Relaxed structures: amorphous SiO2/HfO2 with an oxide layer of 50% Ga and 50% Ho

Each slab has the added oxide between SiO2 below and HfO2 above. Learned potentials melted, quenched and relaxed it. DFT then relaxed only its middle, for up to 12 steps.

A slab (Ga4Hf24Ho4O108Si24), relaxed in r2SCAN:
164
Lattice="10.5 0 0 0 10.5 0 0 0 29" pbc="T T F"
O 9.89 1.242 5.228
O 2.17 0.05 5.269
O 4.675 0.869 5.294
O 7.197 1.579 5.471
O 4.207 8.718 5.63
O 5.341 3.475 5.749
Si 0.76 0.581 5.921
Si 3.661 10.243 5.898
Si 5.706 1.906 6.014
O 4.379 6.017 6.008
O 2.787 3.875 6.11
Si 8.631 1.666 6.221
Si 4.265 4.461 6.463
Si 4.683 7.5 6.621
O 0.191 9.733 6.628
O 1.183 1.843 6.846
O 8.65 3.185 6.81
O 0.354 4.46 6.779
O 6.298 7.531 6.882
Si 1.56 3.396 7.058
O 8.454 5.859 7.185
Si 9.352 4.511 7.414
O 8.646 0.603 7.464
O 3.704 10.429 7.524
O 5.608 1.663 7.631
Si 7.62 7.162 7.769
O 8.622 8.437 7.766
Si 9.533 9.768 7.77
O 3.813 7.754 7.976
O 4.452 4.374 8.087
Si 4.726 0.668 8.554
O 2.054 3.38 8.603
O 9.582 4.357 9.01
Si 3.224 4.366 9.164
O 6.965 6.7 9.19
O 10.245 9.535 9.233
O 2.654 5.854 9.359
Si 3.225 7.354 9.391
O 5.648 10.228 9.513
O 3.79 1.453 9.575
O 10.17 6.794 9.685
O 1.979 8.293 9.727
Si 0.374 8.246 10.049
Si 9.809 5.328 10.333
O 4.537 7.497 10.346
Si 6.131 7.23 10.451
O 3.702 3.822 10.586
Si 3.329 2.269 10.882
O 1.698 2.117 10.971
O 6.925 8.548 10.988
Si 6.17 10.014 11.046
O 8.5 5.315 11.314
O 0.48 4.858 11.386
O 7.236 0.659 11.459
O 0.254 8.315 11.621
O 9.776 1.328 11.657
O 6.158 6.253 11.742
Si 0.756 1.699 12.181
O 3.974 1.787 12.221
O 5.157 9.713 12.263
Si 7.291 5.243 12.4
Si 8.491 0.741 12.487
O 6.639 3.816 12.614
O 1.324 0.38 12.97
Si 0.831 4.624 12.963
Ga 0.111 9.365 13.021
O 8.833 9.789 13.1
O 2.383 5.099 13.214
O 0.657 2.966 13.262
Ho 3.645 0.23 13.551
Ho 5.995 7.891 13.578
O 8.258 1.75 13.724
O 7.496 6.077 13.814
Ga 6.697 2.689 14.036
O 10.405 5.234 14.121
O 4.597 6.313 14.318
Si 3.36 5.297 14.497
O 0.852 8.666 14.492
O 5.259 1.694 14.575
O 4.39 8.974 14.618
O 7.654 3.654 15.324
O 3.524 3.923 15.323
Ho 9.716 2.933 15.36
O 2.647 0.781 15.614
Ga 7.274 5.444 15.599
O 2.573 6.184 15.712
Ho 0.329 6.832 15.697
O 6.613 7.822 15.703
O 10.007 0.964 16.12
Hf 4.09 2.032 16.149
Hf 4.033 7.86 16.136
Hf 0.946 9.982 16.123
O 9.778 8.558 16.489
O 8.801 5.987 16.65
O 2.291 8.544 16.624
O 0.648 4.155 16.694
O 5.929 5.235 16.835
Hf 7.944 8.2 17.118
Hf 2.357 4.827 17.333
O 5.343 1.236 17.43
O 3.46 3.189 17.71
O 4.673 9.168 17.705
O 9.269 2.897 17.755
O 0.784 6.323 17.915
O 7.739 10.042 17.933
O 0.543 10.265 18.089
Hf 9.568 4.8 18.221
O 4.171 6.753 18.243
Hf 9.293 0.965 18.273
Hf 6.041 5.681 18.706
O 7.258 7.206 18.655
Hf 5.947 0.196 18.911
Si 4.101 8.255 18.948
O 7.69 4.499 19.22
O 2.36 4.782 19.369
O 7.526 1.482 19.452
O 2.573 8.422 19.466
O 2.38 1.34 19.642
Hf 3.474 2.969 19.706
Hf 1.261 6.67 19.845
Hf 1.336 10.202 19.892
O 10.203 1.05 20.08
O 4.983 1.543 20.127
O 5.043 4.505 20.066
O 10.285 5.162 20.052
O 5.145 8.697 20.076
O 0.16 8.315 20.175
Ga 7.343 3.061 20.294
O 3.448 3.108 21.759
O 8.699 3.102 21.755
O 3.441 6.617 21.763
O 8.692 6.612 21.756
O 3.439 10.115 21.76
O 8.689 10.112 21.754
O 0.726 3.109 21.947
O 5.976 3.11 21.947
O 0.719 6.611 21.954
O 5.968 6.612 21.957
O 0.717 10.113 21.954
O 5.967 10.111 21.956
Hf 4.854 1.362 22.242
Hf 10.104 1.361 22.239
Hf 4.859 4.859 22.244
Hf 10.11 4.857 22.238
Hf 4.852 8.363 22.248
Hf 10.104 8.362 22.24
Hf 2.192 3.109 23.342
Hf 7.443 3.106 23.338
Hf 2.19 6.612 23.345
Hf 7.442 6.609 23.341
Hf 2.188 10.113 23.344
Hf 7.44 10.11 23.34
O 3.483 1.362 23.717
O 8.733 1.356 23.713
O 3.486 4.86 23.713
O 8.737 4.856 23.706
O 3.481 8.367 23.72
O 8.733 8.361 23.711
O 1.04 1.365 23.769
O 6.292 1.363 23.768
O 1.046 4.859 23.768
O 6.298 4.858 23.768
O 1.04 8.362 23.767
O 6.293 8.361 23.771

A slab (Ga4Hf24Ho4O108Si24), relaxed in r2SCAN:
164
Lattice="10.5 0 0 0 10.5 0 0 0 29" pbc="T T F"
O 2.688 8.373 5.287
O 5.634 8.903 5.326
O 8.114 7.74 5.384
O 8.917 5.226 5.619
O 0.233 7.231 5.608
O 9.83 2.774 5.831
O 7.098 3.295 6.035
O 2.514 5.866 5.957
Si 9.237 6.753 6.047
Si 4.132 8.754 5.988
O 1.936 1.716 6.107
Si 1.753 7.309 6.134
Si 7.04 8.724 6.131
O 4.581 2.198 6.296
Si 8.638 3.799 6.332
O 4.945 4.82 6.277
O 7.721 10.191 6.35
O 3.812 10.216 6.596
O 10.269 0.332 6.703
Si 0.407 1.832 6.658
Si 5.612 3.394 6.7
Si 3.354 1.25 6.808
Si 3.883 5.871 6.852
O 4.424 7.41 6.877
Si 8.854 0.055 7.462
O 9.16 6.843 7.67
O 6.888 8.104 7.652
O 1.863 7.658 7.754
O 8.757 3.938 7.959
O 0.353 2.418 8.197
O 8.46 1.379 8.312
O 5.71 3.415 8.305
O 3.043 1.366 8.376
O 3.432 5.638 8.407
Si 8.254 7.881 8.524
O 9.001 9.326 8.507
Si 9.342 2.672 8.79
Si 2.546 6.866 9.032
O 3.591 7.921 9.634
Si 3.479 1.136 9.933
Si 5.422 3.571 9.906
O 8.007 7.504 10.03
O 1.479 6.502 10.191
O 4.434 2.355 10.337
O 9.531 2.858 10.353
O 4.337 10.27 10.35
O 4.917 4.935 10.54
O 6.859 3.314 10.699
O 2.098 1.06 10.767
Si 4.251 8.734 10.821
O 5.661 7.881 11.128
Si 7.297 8 11.364
O 10.493 4.937 11.688
Si 10.034 3.404 11.778
Si 1.199 6.025 11.757
O 7.407 9.449 12.064
O 3.476 8.362 12.213
Si 1.671 1.174 12.34
Si 7.108 3.455 12.273
O 2.507 5.34 12.338
Ho 4.453 5.995 12.292
O 8.014 6.939 12.39
O 0.592 2.403 12.456
O 8.674 3.41 12.698
O 0.756 7.274 12.749
O 6.553 4.906 12.921
O 0.956 10.294 12.871
O 6.315 2.254 13.023
Ga 1.829 8.703 13.138
O 2.985 1.391 13.228
Si 7.272 6.213 13.628
O 6.159 7.372 13.967
Hf 6.923 9.354 13.99
O 4.361 5.647 14.512
Si 6.544 2.027 14.625
O 7.52 0.696 14.745
O 2.639 8.85 14.823
O 8.193 5.981 14.925
O 5.223 9.611 14.931
Ho 3.48 0.436 15.001
O 8.512 8.75 14.993
O 7.175 3.382 15.175
O 10.4 4.833 15.22
O 5.091 1.905 15.326
Ho 4.333 7.59 15.428
O 2.007 2.762 15.636
Ga 8.882 3.722 15.609
O 9.684 2.071 15.682
Ho 4.165 3.932 15.708
Hf 9.721 7.207 15.736
Hf 9.41 0.145 15.792
Si 1.189 4.141 15.928
O 0.234 8.977 15.892
O 2.276 5.318 16.24
O 3.001 0.322 17.325
O 5.612 4.444 17.257
O 6.012 7.497 17.304
O 0.383 0.432 17.376
O 8.523 4.333 17.366
O 0.637 7.073 17.429
O 8.577 7.292 17.4
O 3.251 7.735 17.374
O 8.241 10.354 17.403
O 0.664 3.855 17.507
Hf 1.599 9.048 17.538
O 3.276 3.446 17.746
Hf 7.012 5.727 17.831
Hf 1.742 2.033 17.851
Ga 7.119 8.94 18.013
Ga 1.716 5.607 18.081
O 5.521 9.356 18.895
Hf 9.555 3.796 19.048
Hf 4.646 3.912 19.045
Hf 4.389 7.517 19.009
Hf 9.48 0.432 19.062
Hf 4.268 0.455 19.09
O 5.382 2.062 19.077
Hf 9.752 7.268 19.133
O 0.254 9.06 19.067
O 0.232 2.101 19.22
O 3.058 5.712 19.343
O 5.623 5.815 19.335
O 0.28 5.506 19.384
O 8.299 2.075 19.492
O 8.229 5.63 19.51
O 8.224 8.952 19.527
O 2.969 9.092 19.495
O 2.764 1.8 19.569
O 4.105 0.326 21.16
O 9.354 0.327 21.159
O 4.1 3.835 21.157
O 9.352 3.828 21.16
O 4.107 7.328 21.157
O 9.355 7.33 21.157
O 1.581 7.331 21.349
O 1.579 0.329 21.355
O 6.829 0.328 21.351
O 1.575 3.829 21.355
O 6.826 3.829 21.354
O 6.83 7.33 21.356
Hf 2.691 2.079 21.644
Hf 7.943 2.079 21.643
Hf 2.694 5.58 21.641
Hf 7.942 5.579 21.643
Hf 2.698 9.08 21.643
Hf 7.947 9.079 21.644
Hf 0.11 0.327 22.743
Hf 5.362 0.327 22.741
Hf 0.106 3.828 22.743
Hf 5.355 3.829 22.741
Hf 0.112 7.329 22.738
Hf 5.36 7.329 22.743
O 4.066 2.085 23.112
O 9.315 2.08 23.116
O 4.063 5.582 23.118
O 9.315 5.582 23.114
O 4.071 9.078 23.117
O 9.321 9.08 23.117
O 1.255 2.078 23.17
O 6.505 2.077 23.166
O 1.256 5.58 23.164
O 6.504 5.578 23.167
O 1.262 9.078 23.166
O 6.512 9.08 23.169

A slab (Ga4Hf24Ho4O108Si24), relaxed in r2SCAN:
164
Lattice="10.5 0 0 0 10.5 0 0 0 29" pbc="T T F"
O 8.064 9.692 5.215
O 6.904 7.275 5.456
O 8.141 2.042 5.656
O 1.685 6.778 5.726
O 9.667 7.594 5.73
O 1.143 9.414 5.72
O 4.306 6.373 5.852
Si 8.178 8.204 5.92
O 1.596 1.596 6.033
O 2.412 4.269 6.094
Si 8.206 0.493 6.209
Si 0.683 7.931 6.253
O 10.346 3.455 6.408
Si 2.838 5.842 6.379
Si 5.647 7.048 6.508
Si 0.858 0.258 6.601
O 9.749 0.4 6.724
Si 1.409 3.101 6.667
Si 8.802 3.103 6.732
O 8.108 4.556 6.907
O 5.395 8.51 7.237
O 6.993 0.261 7.304
O 7.948 8.412 7.54
O 6.148 6.028 7.656
O 0.767 7.976 7.884
O 2.857 6.079 7.973
Si 6.639 9.309 7.973
O 8.52 2.298 8.129
O 1.36 10.481 8.124
Si 7.375 5.182 8.225
O 1.627 2.932 8.254
Si 0.899 9.18 8.975
O 6.852 3.969 9.159
O 8.384 6.024 9.153
O 6.127 1.576 9.349
Si 7.479 2.494 9.39
Si 3.437 5.756 9.424
O 3.625 4.155 9.488
O 6.398 9.244 9.519
Si 2.569 2.928 9.599
O 9.904 9.447 9.635
O 3.535 1.658 9.92
O 4.775 6.571 9.867
O 1.842 8.937 10.271
O 2.334 6.147 10.543
Si 5.042 1.637 10.565
Si 8.338 6.083 10.764
O 8.134 2.342 10.855
O 1.619 3.104 10.929
Si 9.258 9.077 11.08
Si 6.379 9.569 11.085
O 8.83 7.539 11.16
Si 5.458 6.719 11.338
O 5.311 0.23 11.386
O 9.292 4.962 11.418
O 6.833 5.869 11.377
O 7.922 9.915 11.492
O 5.372 2.816 11.61
O 5.831 8.226 11.79
Si 1.53 9.047 11.876
Si 2.71 6.278 12.114
O 10.445 9.239 12.169
Ga 7.077 2.632 12.329
O 4.318 6.235 12.386
O 2.167 10.409 12.442
Si 1.592 3.466 12.494
O 2.092 7.697 12.593
O 2.148 4.946 12.824
Si 9.395 4.61 13.004
O 0.099 3.461 13.182
O 2.396 2.379 13.449
O 8 3.899 13.474
Si 2.598 0.741 13.745
O 6.846 1.606 13.819
O 9.796 5.972 13.755
O 4.013 0.226 14.192
Ga 5.746 0.378 14.646
O 1.551 0.639 15.025
O 6.725 9.351 15.002
O 1.271 8.088 15.4
Hf 0.19 6.441 15.507
Ho 7.174 3.021 15.555
Ho 1.212 2.909 15.696
O 1.449 4.968 15.662
Ga 8.284 9.878 15.75
O 8.96 1.106 15.925
O 5.966 4.807 15.869
Ho 7.157 6.567 15.899
O 9.025 8.138 16.014
O 5.582 1.479 16.135
O 8.95 5.087 16.058
Ga 1.455 9.672 16.153
O 2.796 2.734 17.158
Ho 4.218 4.882 17.435
O 2.841 9.907 17.404
O 5.571 6.914 17.53
O 0.132 2.973 17.641
O 0.231 10.018 17.607
O 8.074 3.029 17.678
O 0.129 6.539 17.715
O 2.938 6.721 17.663
O 8.139 9.966 17.737
Hf 4.327 1.325 17.787
O 8.102 6.547 17.884
O 5.333 9.961 17.851
Hf 9.26 1.294 17.989
O 5.284 3.078 17.982
Hf 9.269 4.762 18.065
Hf 4.092 8.318 18.122
Hf 9.292 8.242 18.16
O 2.624 4.674 19.149
Hf 1.58 2.994 19.17
Hf 1.599 6.47 19.19
O 2.682 1.263 19.302
Hf 6.702 3.067 19.325
Hf 6.649 6.535 19.329
Hf 6.717 10.045 19.307
Hf 1.536 10.074 19.276
O 7.866 1.285 19.46
O 7.88 4.761 19.538
O 0.108 1.235 19.645
O 7.857 8.314 19.599
O 2.645 8.359 19.555
O 5.36 1.251 19.698
O 0.145 4.765 19.658
O 5.352 4.953 19.659
O 0.13 8.323 19.686
O 5.32 8.236 19.767
O 1.251 3.047 21.373
O 6.506 3.043 21.381
O 1.255 6.542 21.373
O 6.506 6.537 21.378
O 1.251 10.04 21.372
O 6.5 10.046 21.38
O 3.976 3.043 21.566
O 9.227 3.047 21.577
O 3.979 6.543 21.575
O 9.227 6.546 21.57
O 3.975 10.045 21.575
O 9.221 10.043 21.564
Hf 5.091 1.295 21.864
Hf 10.336 1.293 21.853
Hf 5.093 4.792 21.861
Hf 10.342 4.797 21.858
Hf 5.089 8.294 21.861
Hf 10.34 8.296 21.855
Hf 2.503 3.042 22.957
Hf 7.754 3.044 22.968
Hf 2.503 6.542 22.961
Hf 7.756 6.543 22.963
Hf 2.5 10.043 22.959
Hf 7.754 10.042 22.962
O 1.204 1.293 23.326
O 6.457 1.297 23.34
O 1.205 4.798 23.335
O 6.457 4.793 23.339
O 1.208 8.295 23.33
O 6.46 8.293 23.331
O 3.645 1.297 23.385
O 8.899 1.289 23.381
O 3.647 4.789 23.38
O 8.901 4.798 23.386
O 3.649 8.292 23.385
O 8.902 8.296 23.383

A slab (Ga4Hf24Ho4O108Si24), relaxed in r2SCAN:
164
Lattice="10.5 0 0 0 10.5 0 0 0 29" pbc="T T F"
O 3.106 8.949 5.239
O 0.48 10.253 5.269
O 5.95 8.423 5.391
O 4.925 0.256 5.72
O 8.492 9.428 5.827
Si 4.584 9.181 5.917
O 8.967 1.576 5.969
Si 1.683 9.349 5.963
Si 9.61 0.079 6.147
O 7.892 6.78 6.066
Si 7.364 8.308 6.235
O 0.907 7.991 6.356
O 6.48 2.259 6.483
O 8.209 4.13 6.659
O 10.202 5.732 6.778
Si 5.309 1.259 6.924
Si 8.014 2.541 6.891
Si 8.597 5.654 7.01
O 3.987 2.076 7.293
O 2.145 10.183 7.274
Si 0.682 6.831 7.434
O 4.511 8.769 7.511
O 10.131 0.107 7.704
O 2.105 6.207 7.806
O 7.072 8.589 7.818
O 5.833 0.377 8.187
Si 1.116 0.447 8.268
O 1.533 2.036 8.253
O 8.243 2.182 8.463
Si 3.064 2.583 8.491
Si 5.747 9.278 8.457
O 3.358 4.165 8.558
O 8.265 6.064 8.559
O 0.012 7.313 8.839
Si 2.675 5.5 9.126
Si 9.469 6.051 9.633
Si 8.136 3.075 9.804
O 1.145 0.166 9.882
O 3.868 2.143 9.891
O 6.483 3.161 9.928
O 9.177 4.342 9.867
O 1.283 5.067 9.99
O 5.823 9.117 10.045
O 3.731 6.135 10.131
Si 5.255 2.396 10.728
O 8.593 2.155 11.032
O 0.932 2.631 11.028
O 9.163 6.592 11.127
Si 1.057 1.035 11.262
O 5.634 0.949 11.366
Si 1.226 4.196 11.404
Si 6.254 9.947 11.373
Ga 4.166 5.085 11.599
O 7.829 10.227 11.674
O 5.131 3.427 12.005
O 10.266 0.46 12.164
O 2.38 0.763 12.159
Si 8.703 1.029 12.162
O 2.604 4.4 12.194
O 0.063 4.803 12.331
O 5.456 6.118 12.285
O 5.7 8.972 12.533
Si 9.374 5.864 12.598
Si 5.299 7.465 13.108
O 8.181 5.03 13.351
O 8.318 1.825 13.527
O 3.775 7.677 13.633
Ho 6.725 3.45 13.73
O 9.654 7.059 13.676
Si 2.426 1.03 13.764
O 1.181 2.073 14.014
O 3.811 1.577 14.337
O 6.439 7.329 14.276
Ho 10.324 9.1 14.396
O 2.062 10.036 14.4
O 8.228 9.948 14.468
Ga 3.542 8.977 14.87
Ga 6.784 8.97 14.976
O 0.499 4.64 15.068
Si 0.741 3.053 15.211
O 5.156 9.839 15.282
Ho 8.291 6.176 15.431
O 6.594 1.882 15.451
O 6.467 4.78 15.519
O 3.848 5.373 15.517
Ga 4.938 1.173 15.729
Hf 8.457 1.024 15.781
Ho 1.875 6.147 15.773
O 9.764 2.636 15.863
O 0.113 7.734 16.067
O 10.102 10.352 16.14
O 2.967 8.048 16.317
Si 5.18 5.295 16.388
O 7.656 8.087 16.371
O 1.753 2.83 16.455
O 4.268 1.567 17.372
O 5.607 6.573 17.355
O 8.87 5.244 17.462
O 7.862 10.475 17.549
Hf 10.258 3.705 17.744
O 4.753 4.32 17.695
O 1.656 5.043 17.682
Hf 10.288 8.971 17.68
O 1.63 10.091 17.825
O 4.979 9.462 18.031
Hf 3.041 3.172 18.06
Hf 6.818 8.525 18.179
Hf 3.09 8.664 18.209
O 8.996 2.404 18.383
O 1.156 7.717 18.633
O 8.849 7.864 18.694
O 1.099 2.62 18.87
Hf 4.958 0.694 19.282
Hf 5.13 5.684 19.294
Hf 8.384 5.96 19.345
O 3.513 7.025 19.285
Hf 1.522 0.761 19.443
Hf 8.165 0.926 19.371
O 6.469 1.89 19.427
Hf 1.689 5.99 19.438
O 3.329 1.894 19.604
O 6.606 7.123 19.579
O 10.159 10.288 19.625
O 10.26 4.966 19.712
O 3.242 4.571 19.806
O 6.835 4.671 19.827
O 3.167 9.899 19.892
O 6.772 9.851 19.851
O 1.484 0.584 21.488
O 4.985 0.583 21.492
O 8.485 0.584 21.491
O 1.486 5.835 21.497
O 4.985 5.831 21.495
O 8.488 5.835 21.494
O 1.488 3.308 21.687
O 4.987 3.305 21.688
O 8.488 3.308 21.692
O 1.488 8.556 21.69
O 4.988 8.555 21.686
O 8.486 8.556 21.688
Hf 3.238 4.422 21.977
Hf 6.738 4.42 21.976
Hf 10.237 4.423 21.979
Hf 3.239 9.669 21.972
Hf 6.738 9.671 21.975
Hf 10.236 9.671 21.973
Hf 1.487 1.833 23.074
Hf 4.986 1.833 23.078
Hf 8.487 1.833 23.078
Hf 1.486 7.085 23.082
Hf 4.987 7.084 23.078
Hf 8.486 7.084 23.079
O 3.237 0.537 23.442
O 6.738 0.537 23.449
O 10.237 0.538 23.445
O 6.737 5.788 23.448
O 3.237 2.979 23.502
O 6.736 2.978 23.503
O 10.24 2.978 23.502
O 3.238 5.788 23.45
O 10.236 5.789 23.453
O 3.238 8.23 23.502
O 6.735 8.229 23.503
O 10.236 8.232 23.501

A slab (Ga4Hf24Ho4O108Si24), relaxed in r2SCAN:
164
Lattice="10.5 0 0 0 10.5 0 0 0 29" pbc="T T F"
O 5.563 3.87 5.235
O 8.309 4.967 5.249
O 2.836 3.386 5.469
O 0.028 6.51 5.508
O 0.514 9.245 5.624
O 0.252 3.848 5.732
O 1.137 1.319 5.927
Si 7.028 4.199 5.937
Si 9.777 5.136 5.971
O 6.629 0.207 6.129
O 9.182 0.542 6.148
O 7.637 2.713 6.145
Si 4.324 3.213 6.111
O 4.456 1.588 6.24
Si 1.472 2.885 6.205
Si 0.607 7.782 6.339
O 4.326 9.26 6.288
Si 0.201 0.11 6.46
Si 7.81 1.194 6.645
Si 5.103 0.162 6.681
O 2.194 7.564 6.657
O 6.644 5.121 7.232
Si 3.623 8.075 7.228
O 4.559 6.758 7.441
O 4.365 4.037 7.534
O 9.522 5.233 7.558
O 10.154 7.907 7.662
O 1.792 2.909 7.797
Si 5.218 5.362 8
O 0.399 10.289 8.081
O 7.838 1.337 8.247
O 5.194 0.178 8.289
O 3.38 8.829 8.653
Si 10.381 8.952 8.894
Si 9.331 4.749 9.066
O 7.986 3.874 9.18
Si 1.547 3.345 9.343
Si 7.515 2.355 9.436
Si 4.46 9.805 9.441
O 0.017 3.772 9.494
O 5.903 2.371 9.564
O 2.524 4.628 9.627
O 5.117 5.375 9.618
O 9.109 9.437 9.801
O 9.382 6.037 10.026
O 0.727 8.041 9.965
O 5.355 8.754 10.28
O 4.086 0.56 10.457
O 1.736 2.248 10.523
Si 3.885 4.783 10.496
O 8.096 1.832 10.848
Si 4.926 1.933 10.759
Si 10.374 6.977 10.898
O 4.169 3.311 11.105
Si 8.874 9.294 11.426
O 3.521 5.79 11.745
O 0.884 6.127 11.783
O 9.386 7.819 11.841
Si 5.981 8.526 11.772
O 7.317 9.437 11.803
O 5.836 1.599 12.105
Si 1.663 2.344 12.18
Si 7.364 2.331 12.233
O 7.208 3.906 12.205
O 6.221 6.985 12.185
O 9.729 10.307 12.313
O 1.937 3.885 12.629
Si 2.1 5.451 12.553
O 0.162 2.127 12.731
O 2.711 1.363 12.858
O 4.906 9.029 12.899
Ga 7.095 5.526 13.029
Si 9.692 1.023 13.379
O 8.177 1.652 13.441
Ho 4.421 0.573 13.727
Ho 4.437 7.048 13.933
O 8.499 6.01 14.004
O 2.39 6.152 13.975
O 5.574 5.271 14.087
O 10.095 0.584 14.867
O 5.569 2.045 14.888
Ga 5.602 3.886 15.325
O 4.41 10.123 15.697
O 0.3 4.941 15.85
Hf 8.828 5.669 15.883
O 3.696 7.408 15.942
O 7.373 4.213 15.952
Hf 1.977 6.035 16.038
O 3.955 4.193 16.119
Ga 9.065 0.517 16.328
Ga 5.768 0.799 16.333
O 7.385 10.346 16.285
O 0.899 7.586 16.509
O 8.204 7.326 16.825
Hf 3.971 8.85 17.384
O 9.224 1.958 17.503
O 5.569 2.158 17.648
O 2.199 5.031 17.844
O 9.492 9.82 17.797
O 2.287 10.103 17.788
O 2.353 2.351 17.86
Ho 0.469 3.442 17.922
O 9.161 4.835 17.908
O 5.603 10.08 17.941
Hf 7.315 8.726 18.012
Ho 7.45 3.421 18.076
Hf 3.937 3.633 18.07
O 5.718 4.763 18.087
Hf 0.79 8.77 18.139
O 5.493 7.649 18.201
O 2.697 7.725 18.627
O 0.257 7.235 19.334
Hf 9.263 0.779 19.431
Hf 2.306 0.954 19.41
Hf 5.627 0.909 19.508
O 0.418 1.938 19.546
Hf 9.183 5.986 19.534
Hf 5.871 6.092 19.468
O 7.643 7.254 19.458
O 7.504 1.861 19.597
Hf 2.059 6.105 19.553
O 4.048 2.191 19.706
O 7.56 9.86 19.79
O 0.479 4.743 19.922
O 3.913 5.088 19.853
O 0.553 9.941 19.912
O 7.483 4.756 19.979
O 3.962 10.11 19.952
O 2.228 0.665 21.577
O 5.733 0.663 21.577
O 9.231 0.667 21.578
O 2.237 5.916 21.591
O 5.736 5.915 21.591
O 9.239 5.92 21.597
O 2.232 3.389 21.782
O 5.735 3.388 21.779
O 9.235 3.392 21.785
O 2.237 8.636 21.774
O 5.735 8.634 21.775
O 9.236 8.639 21.783
Hf 0.485 4.507 22.078
Hf 3.984 4.504 22.071
Hf 7.484 4.506 22.076
Hf 0.486 9.754 22.059
Hf 3.986 9.752 22.057
Hf 7.484 9.752 22.061
Hf 2.231 1.914 23.165
Hf 5.733 1.914 23.164
Hf 9.232 1.914 23.167
Hf 2.238 7.169 23.172
Hf 5.735 7.168 23.173
Hf 9.238 7.171 23.179
O 0.48 0.619 23.534
O 3.983 0.621 23.529
O 7.481 0.619 23.534
O 3.988 5.872 23.546
O 0.482 3.061 23.6
O 3.982 3.062 23.595
O 7.481 3.061 23.598
O 0.493 5.873 23.554
O 7.486 5.873 23.551
O 0.49 8.317 23.593
O 3.986 8.317 23.593
O 7.484 8.316 23.595

A slab (Ga4Hf24Ho4O108Si24), relaxed in r2SCAN:
164
Lattice="10.5 0 0 0 10.5 0 0 0 29" pbc="T T F"
O 8.124 0.929 5.294
O 7.974 6.078 5.438
O 9.106 3.44 5.494
O 7.489 8.835 5.511
O 5.513 0.102 5.607
O 0.269 1.223 5.566
Si 9.298 1.867 5.932
Si 7.098 10.354 5.955
O 2.879 0.58 6.106
O 4.642 2.486 6.199
Si 8.251 4.642 6.216
O 5.643 7.14 6.231
Si 7.268 7.373 6.191
O 6.774 4.021 6.416
O 1.047 9.253 6.37
Si 1.318 0.357 6.486
Si 4.408 0.924 6.49
O 4.247 4.987 6.453
O 2.831 7.26 6.55
Si 5.257 3.793 6.885
Si 4.265 6.544 6.873
Si 1.547 7.996 7.277
O 7.22 0.104 7.567
O 9.171 1.807 7.552
O 9.016 5.047 7.606
O 0.276 7.023 7.559
O 8.074 7.434 7.625
O 1.049 0.831 8.023
O 4.71 0.629 8.08
Si 9.333 6.546 8.179
O 5.75 8.758 8.384
O 5.366 3.629 8.498
O 4.401 6.579 8.495
Si 6.03 10.327 8.621
Si 10.263 1.562 8.704
O 2.059 8.61 8.684
O 2.837 3.448 9.057
O 0.247 2.949 9.341
Si 5.127 7.683 9.394
Si 4.339 3.689 9.742
O 9.374 6.599 9.805
O 9.67 0.617 9.889
O 6.449 0.14 10.123
Si 1.613 3.256 10.137
Si 2.494 8.588 10.208
O 6.332 7.143 10.299
O 4.114 8.503 10.381
O 4.785 2.436 10.686
O 4.355 4.974 10.727
O 2.017 9.973 10.816
O 1.318 4.657 10.867
O 1.997 7.267 10.96
O 1.914 2.073 11.223
O 9.65 8.812 11.166
Si 9.399 7.214 11.318
Si 9.589 10.425 11.348
Si 6.641 0.055 11.706
Si 1.499 5.963 11.775
Si 6.495 7.432 11.872
Si 1.813 0.618 11.961
O 8.177 0.346 12.055
O 0.007 6.45 12.231
O 8.016 7.025 12.162
O 6.24 9.047 12.235
Si 5.092 2.526 12.275
O 0.231 0.441 12.37
O 5.59 0.961 12.527
O 6.253 3.644 12.633
Ga 4.41 5.141 12.572
O 5.271 6.846 12.727
O 3.829 3.212 13.036
O 2.544 5.602 12.963
O 2.819 0.232 13.139
Ho 4.203 9.13 13.553
O 8.638 2.602 14.533
Hf 6.981 3.933 14.538
O 4.862 5.11 14.575
O 8.338 5.327 14.696
Ho 2.606 4.125 14.76
O 6.244 1.944 14.887
O 3.535 7.469 14.916
O 8.18 9.646 14.934
Ga 7.897 0.976 15.112
O 1.249 2.44 15.074
O 5.15 9.799 15.212
Si 4.645 6.431 15.548
O 1.012 5.434 15.585
Ga 10.058 2.607 15.701
O 10.141 7.805 15.732
O 1.613 9.794 15.84
O 6.02 7.163 15.897
O 3.659 2.64 16.067
Hf 9.528 5.924 16.127
Hf 6.704 9.039 16.115
Ga 10.21 9.594 16.078
O 9.638 0.851 16.251
Hf 2.297 1.148 16.349
Ho 1.823 7.416 16.348
O 6.569 3.803 16.563
Hf 5.466 2.046 16.734
O 6.927 0.573 16.891
O 9.561 3.915 16.933
O 3.795 5.871 16.867
O 3.898 0.388 17.464
O 7.966 5.958 17.592
O 1.24 1.992 17.858
O 0.347 6.307 17.955
O 7.319 8.88 18.024
O 0.158 9.336 17.978
Hf 7.743 3.842 18.327
O 2.591 7.809 18.509
O 6.313 2.368 18.627
O 8.96 2.09 18.725
Ho 0.473 4.165 18.7
Hf 7.353 0.565 18.928
Hf 3.947 6.126 18.93
O 5.102 7.804 18.946
Hf 3.843 9.522 18.942
Hf 0.174 0.671 18.984
Hf 7.197 7.102 19.04
O 5.801 5.267 19.347
Hf 0.33 7.738 19.303
O 2.305 5.012 19.502
O 9.094 4.686 19.584
O 2.01 10.24 19.565
O 9.044 10.25 19.642
O 5.587 10.308 19.577
O 9.003 7.619 19.66
O 0.362 1.092 21.155
O 3.862 1.099 21.151
O 7.362 1.099 21.153
O 0.366 6.342 21.158
O 3.863 6.351 21.156
O 7.362 6.352 21.159
O 0.364 3.816 21.349
O 7.366 3.826 21.346
O 0.363 9.066 21.34
O 3.863 3.824 21.352
O 3.864 9.073 21.353
O 7.362 9.073 21.352
Hf 2.113 4.938 21.641
Hf 5.614 4.942 21.637
Hf 9.117 4.94 21.64
Hf 2.112 10.187 21.633
Hf 5.612 10.19 21.639
Hf 9.114 10.189 21.634
Hf 0.362 2.349 22.74
Hf 3.862 2.352 22.737
Hf 7.363 2.356 22.736
Hf 0.363 7.604 22.738
Hf 3.862 7.602 22.742
Hf 7.362 7.605 22.743
O 2.112 1.057 23.105
O 5.61 1.062 23.108
O 9.112 1.059 23.107
O 2.116 6.309 23.112
O 5.611 6.311 23.111
O 9.113 6.311 23.111
O 2.111 3.498 23.169
O 5.615 3.502 23.161
O 9.113 3.501 23.166
O 2.108 8.751 23.164
O 5.613 8.753 23.17
O 9.117 8.753 23.163
